Relaxed structures from a DFT study of these cases:
- interstitial H in Ru (P63/mmc)
- a neutral Ru vacancy in Ru (P63/mmc)
- H trapped at a vacancy in Ru (P63/mmc)
- H migration by the interstitial mechanism in Ru (P63/mmc)

They can include metastable forms, forms that only their symmetry keeps from distorting, and reference structures, such as a clean host or a free molecule. Many lattices were held, and may come from another functional. Learned potentials proposed many of the starting structures, and made any amorphous part.

A supercell (1 H and 96 Ru atoms), relaxed in r2SCAN:
97
Lattice="10.8188 0 0 -5.4094 9.3694 0 0 0 12.783" pbc="T T T"
Ru 2.705 1.597 1.042
Ru -4.088 8.571 1.044
Ru -1.321 8.572 1.045
Ru -0.009 1.567 1.06
Ru 5.418 1.567 1.06
Ru 8.114 1.56 1.066
Ru -1.351 3.905 1.067
Ru 1.354 3.903 1.065
Ru 4.056 3.904 1.065
Ru 6.761 3.905 1.067
Ru -2.705 6.237 1.06
Ru 0.001 6.248 1.064
Ru 2.705 6.247 1.065
Ru 5.409 6.248 1.065
Ru 1.351 8.587 1.064
Ru 4.057 8.587 1.063
H -2.704 9.366 2.133
Ru 1.324 0.8 3.22
Ru 4.086 0.799 3.22
Ru 6.761 0.782 3.196
Ru 9.467 0.781 3.196
Ru -0.001 3.122 3.197
Ru 2.705 3.133 3.201
Ru 5.41 3.122 3.196
Ru 8.114 3.123 3.196
Ru -1.353 5.468 3.195
Ru 1.352 5.465 3.195
Ru 4.058 5.465 3.195
Ru 6.763 5.466 3.196
Ru -2.707 7.774 3.22
Ru 0.009 7.803 3.201
Ru 2.704 7.809 3.195
Ru 5.4 7.803 3.201
Ru -0.004 1.565 5.332
Ru 2.704 1.568 5.333
Ru 5.414 1.564 5.332
Ru 8.114 1.561 5.327
Ru -1.352 3.905 5.327
Ru 1.352 3.906 5.328
Ru 4.057 3.906 5.328
Ru 6.761 3.905 5.327
Ru -2.705 6.242 5.332
Ru 0.001 6.246 5.327
Ru 2.705 6.247 5.327
Ru 5.408 6.246 5.328
Ru -4.062 8.586 5.333
Ru -1.348 8.586 5.333
Ru 1.354 8.588 5.327
Ru 4.056 8.589 5.327
Ru 1.351 0.782 7.458
Ru 4.058 0.782 7.458
Ru 6.762 0.781 7.458
Ru 9.466 0.781 7.457
Ru 0 3.124 7.458
Ru 2.705 3.124 7.457
Ru 5.41 3.124 7.457
Ru 8.114 3.123 7.457
Ru -1.352 5.465 7.458
Ru 1.352 5.466 7.458
Ru 4.057 5.466 7.458
Ru 6.762 5.465 7.458
Ru -2.705 7.807 7.458
Ru 0.001 7.808 7.456
Ru 2.705 7.808 7.458
Ru 5.409 7.808 7.457
Ru -0.001 1.562 9.588
Ru 2.705 1.563 9.587
Ru 5.41 1.562 9.587
Ru 8.114 1.562 9.587
Ru -1.353 3.904 9.587
Ru 1.352 3.905 9.588
Ru 4.057 3.905 9.588
Ru 6.762 3.904 9.587
Ru -2.705 6.246 9.587
Ru 0 6.246 9.588
Ru 2.705 6.246 9.588
Ru 5.409 6.246 9.588
Ru -4.058 8.588 9.587
Ru -1.352 8.588 9.587
Ru 1.353 8.588 9.587
Ru 4.056 8.589 9.587
Ru 1.348 0.783 11.713
Ru 4.062 0.784 11.712
Ru 6.763 0.782 11.717
Ru 9.465 0.782 11.717
Ru -0.001 3.124 11.717
Ru 2.705 3.128 11.712
Ru 5.411 3.124 11.717
Ru 8.114 3.123 11.719
Ru -1.352 5.464 11.717
Ru 1.352 5.465 11.718
Ru 4.058 5.465 11.718
Ru 6.762 5.464 11.717
Ru -2.705 7.803 11.712
Ru 0.003 7.806 11.712
Ru 2.704 7.808 11.717
Ru 5.406 7.806 11.712

A supercell (1 H and 95 Ru atoms), relaxed in r2SCAN:
96
Lattice="10.8188 0 0 -5.4094 9.3694 0 0 0 12.783" pbc="T T T"
Ru 2.711 1.561 1.073
Ru 5.409 1.558 1.063
Ru 8.107 1.56 1.073
Ru -1.355 3.909 1.073
Ru 1.355 3.909 1.073
Ru 4.056 3.903 1.066
Ru 6.761 3.903 1.065
Ru -2.703 6.247 1.064
Ru 0 6.25 1.065
Ru 2.702 6.247 1.064
Ru 5.409 6.246 1.065
Ru -4.054 8.583 1.073
Ru -1.35 8.586 1.065
Ru 1.349 8.586 1.065
Ru 4.053 8.582 1.072
Ru 1.322 0.797 3.184
Ru 4.062 0.779 3.196
Ru 6.756 0.778 3.196
Ru 9.496 0.797 3.184
Ru 0 3.089 3.184
Ru 2.7 3.12 3.184
Ru 5.409 3.123 3.199
Ru 8.118 3.12 3.183
Ru -1.354 5.47 3.196
Ru 1.353 5.471 3.196
Ru 4.057 5.465 3.199
Ru 6.761 5.465 3.2
Ru -2.701 7.803 3.196
Ru 0 7.807 3.199
Ru 2.7 7.804 3.196
Ru 5.409 7.813 3.183
Ru 0 1.561 5.322
Ru 2.7 1.557 5.316
Ru 5.409 1.562 5.329
Ru 8.119 1.557 5.316
Ru -1.347 3.901 5.316
Ru 1.346 3.901 5.316
Ru 4.053 3.901 5.324
Ru 6.765 3.901 5.324
Ru -2.706 6.245 5.329
Ru -0.001 6.245 5.325
Ru 2.705 6.245 5.329
Ru 5.409 6.25 5.324
Ru -4.056 8.595 5.316
Ru -1.354 8.589 5.325
Ru 1.353 8.589 5.325
Ru 4.055 8.595 5.316
Ru 1.351 0.781 7.458
Ru 4.055 0.782 7.455
Ru 6.763 0.782 7.455
Ru 9.467 0.781 7.458
Ru -0.001 3.122 7.458
Ru 2.7 3.12 7.453
Ru 5.409 3.123 7.457
Ru 8.119 3.12 7.453
Ru -1.353 5.463 7.455
Ru 1.352 5.463 7.455
Ru 4.057 5.465 7.457
Ru 6.761 5.465 7.458
Ru -2.707 7.808 7.456
Ru 0 7.807 7.456
Ru 2.706 7.808 7.455
Ru 5.409 7.813 7.453
Ru -0.001 1.561 9.601
Ru 2.706 1.56 9.589
Ru 5.409 1.561 9.584
Ru 8.112 1.56 9.588
Ru -1.353 3.905 9.589
Ru 1.352 3.905 9.589
Ru 4.052 3.901 9.59
Ru 6.766 3.901 9.59
Ru -2.705 6.246 9.584
Ru -0.001 6.244 9.587
Ru 2.704 6.246 9.584
Ru 5.409 6.251 9.589
Ru -4.056 8.587 9.589
Ru -1.355 8.589 9.587
Ru 1.354 8.589 9.586
Ru 4.055 8.587 9.588
Ru 1.36 0.776 11.726
Ru 4.055 0.781 11.718
Ru 6.763 0.781 11.718
Ru 9.458 0.775 11.725
Ru -0.001 3.131 11.726
Ru 2.701 3.121 11.729
Ru 5.409 3.122 11.714
Ru 8.117 3.12 11.73
Ru -1.353 5.463 11.718
Ru 1.351 5.463 11.718
Ru 4.056 5.465 11.714
Ru 6.761 5.465 11.714
Ru -2.707 7.809 11.718
Ru 0 7.807 11.712
Ru 2.706 7.808 11.718
Ru 5.409 7.81 11.73
H -0.002 1.56 12.696

A supercell (1 H and 95 Ru atoms), relaxed in r2SCAN:
96
Lattice="10.8188 0 0 -5.4094 9.3694 0 0 0 12.783" pbc="T T T"
Ru 2.695 1.56 1.064
Ru 5.403 1.562 1.065
Ru 8.114 1.557 1.054
Ru -1.348 3.907 1.054
Ru 1.359 3.909 1.061
Ru 4.057 3.904 1.065
Ru 6.761 3.905 1.063
Ru 0 6.25 1.064
Ru 2.703 6.248 1.065
Ru 5.41 6.247 1.064
Ru -2.708 6.252 1.065
Ru -4.06 8.599 1.064
Ru -1.348 8.586 1.064
Ru 1.35 8.587 1.064
Ru 4.056 8.581 1.061
H -1.021 2.153 1.798
Ru 1.336 0.791 3.19
Ru 4.06 0.779 3.193
Ru 6.756 0.78 3.195
Ru 9.495 0.784 3.191
Ru 0.011 3.097 3.191
Ru 2.699 3.119 3.182
Ru 5.41 3.124 3.197
Ru 8.101 3.131 3.199
Ru -1.354 5.472 3.195
Ru 1.353 5.469 3.196
Ru 4.057 5.466 3.198
Ru 6.761 5.465 3.197
Ru -2.702 7.806 3.193
Ru 0.002 7.807 3.198
Ru 2.703 7.807 3.196
Ru 5.41 7.816 3.182
Ru 0.004 1.56 5.318
Ru 2.703 1.559 5.317
Ru 5.409 1.562 5.329
Ru 8.116 1.558 5.32
Ru -1.348 3.905 5.32
Ru 1.351 3.903 5.319
Ru 4.053 3.901 5.323
Ru 6.765 3.902 5.325
Ru -2.705 6.247 5.329
Ru 0 6.245 5.324
Ru 2.705 6.246 5.328
Ru 5.41 6.252 5.323
Ru -4.055 8.592 5.317
Ru -1.353 8.589 5.325
Ru 1.354 8.59 5.324
Ru 4.057 8.591 5.319
Ru 1.353 0.781 7.455
Ru 4.055 0.782 7.457
Ru 6.764 0.782 7.456
Ru 9.468 0.78 7.455
Ru 0.002 3.123 7.454
Ru 2.7 3.119 7.458
Ru 5.41 3.123 7.455
Ru 8.12 3.12 7.458
Ru -1.352 5.463 7.456
Ru 1.353 5.464 7.456
Ru 4.057 5.466 7.455
Ru 6.762 5.466 7.455
Ru -2.707 7.809 7.457
Ru 0.001 7.808 7.456
Ru 2.707 7.808 7.456
Ru 5.41 7.814 7.458
Ru 0 1.562 9.589
Ru 2.7 1.558 9.597
Ru 5.409 1.562 9.584
Ru 8.118 1.557 9.595
Ru -1.346 3.903 9.596
Ru 1.348 3.903 9.596
Ru 4.054 3.902 9.588
Ru 6.766 3.902 9.587
Ru -2.705 6.247 9.584
Ru 0 6.246 9.588
Ru 2.705 6.246 9.583
Ru 5.41 6.251 9.588
Ru -4.055 8.595 9.597
Ru -1.353 8.589 9.589
Ru 1.353 8.589 9.587
Ru 4.056 8.594 9.596
Ru 1.32 0.8 11.727
Ru 4.06 0.779 11.718
Ru 6.756 0.781 11.718
Ru 9.497 0.791 11.718
Ru 0.007 3.092 11.718
Ru 2.7 3.12 11.73
Ru 5.409 3.124 11.713
Ru 8.117 3.122 11.724
Ru -1.355 5.471 11.718
Ru 1.353 5.471 11.716
Ru 4.057 5.466 11.712
Ru 6.761 5.466 11.713
Ru -2.702 7.806 11.718
Ru 0.001 7.808 11.713
Ru 2.701 7.805 11.716
Ru 5.41 7.814 11.729

A supercell (1 H and 95 Ru atoms), relaxed in r2SCAN:
96
Lattice="10.8188 0 0 -5.4094 9.3694 0 0 0 12.783" pbc="T T T"
Ru 2.694 1.558 1.065
Ru 5.398 1.56 1.064
Ru 8.097 1.585 1.056
Ru -1.351 3.909 1.063
Ru 1.344 3.897 1.065
Ru 4.058 3.905 1.065
Ru 6.765 3.901 1.064
Ru -2.704 6.247 1.065
Ru 2.697 6.238 1.064
Ru 0.001 6.254 1.065
Ru 5.408 6.252 1.064
Ru -4.052 8.588 1.063
Ru -1.346 8.586 1.065
Ru 1.355 8.59 1.063
Ru 4.069 8.563 1.056
H 9.823 0.987 1.374
Ru 1.335 0.801 3.192
Ru 4.061 0.779 3.194
Ru 6.759 0.785 3.197
Ru 9.499 0.801 3.207
Ru 0.008 3.099 3.192
Ru 2.699 3.12 3.181
Ru 5.41 3.123 3.198
Ru 8.119 3.128 3.189
Ru -1.352 5.472 3.195
Ru 1.352 5.471 3.194
Ru 4.057 5.467 3.198
Ru 6.761 5.466 3.197
Ru -2.699 7.806 3.195
Ru 0.004 7.811 3.199
Ru 2.707 7.804 3.197
Ru 5.415 7.81 3.189
Ru 0.002 1.563 5.319
Ru 2.701 1.558 5.314
Ru 5.409 1.562 5.329
Ru 8.114 1.562 5.322
Ru -1.349 3.904 5.319
Ru 1.346 3.903 5.314
Ru 4.052 3.902 5.323
Ru 6.765 3.904 5.325
Ru -2.705 6.246 5.329
Ru 0.001 6.246 5.324
Ru 2.705 6.246 5.329
Ru 5.411 6.25 5.325
Ru -4.056 8.592 5.319
Ru -1.352 8.59 5.325
Ru 1.354 8.59 5.325
Ru 4.057 8.588 5.322
Ru 1.353 0.783 7.456
Ru 4.054 0.783 7.456
Ru 6.762 0.782 7.456
Ru 9.466 0.781 7.455
Ru 0.002 3.123 7.456
Ru 2.699 3.12 7.456
Ru 5.409 3.123 7.455
Ru 8.118 3.121 7.457
Ru -1.352 5.463 7.456
Ru 1.353 5.463 7.456
Ru 4.056 5.466 7.455
Ru 6.762 5.466 7.456
Ru -2.707 7.809 7.457
Ru 0.001 7.809 7.456
Ru 2.706 7.808 7.456
Ru 5.41 7.813 7.458
Ru 0 1.562 9.592
Ru 2.7 1.558 9.597
Ru 5.408 1.562 9.583
Ru 8.117 1.559 9.596
Ru -1.348 3.903 9.596
Ru 1.346 3.902 9.597
Ru 4.052 3.901 9.588
Ru 6.764 3.903 9.588
Ru -2.706 6.246 9.584
Ru 0 6.246 9.589
Ru 2.704 6.245 9.583
Ru 5.409 6.25 9.588
Ru -4.056 8.594 9.596
Ru -1.353 8.589 9.588
Ru 1.353 8.589 9.587
Ru 4.055 8.593 9.596
Ru 1.326 0.8 11.725
Ru 4.059 0.778 11.718
Ru 6.754 0.783 11.715
Ru 9.495 0.798 11.712
Ru 0.002 3.091 11.726
Ru 2.698 3.12 11.731
Ru 5.408 3.123 11.713
Ru 8.119 3.127 11.723
Ru -1.353 5.472 11.717
Ru 1.351 5.469 11.718
Ru 4.056 5.465 11.713
Ru 6.76 5.465 11.715
Ru -2.699 7.804 11.716
Ru 0.003 7.81 11.713
Ru 2.703 7.8 11.714
Ru 5.415 7.811 11.723
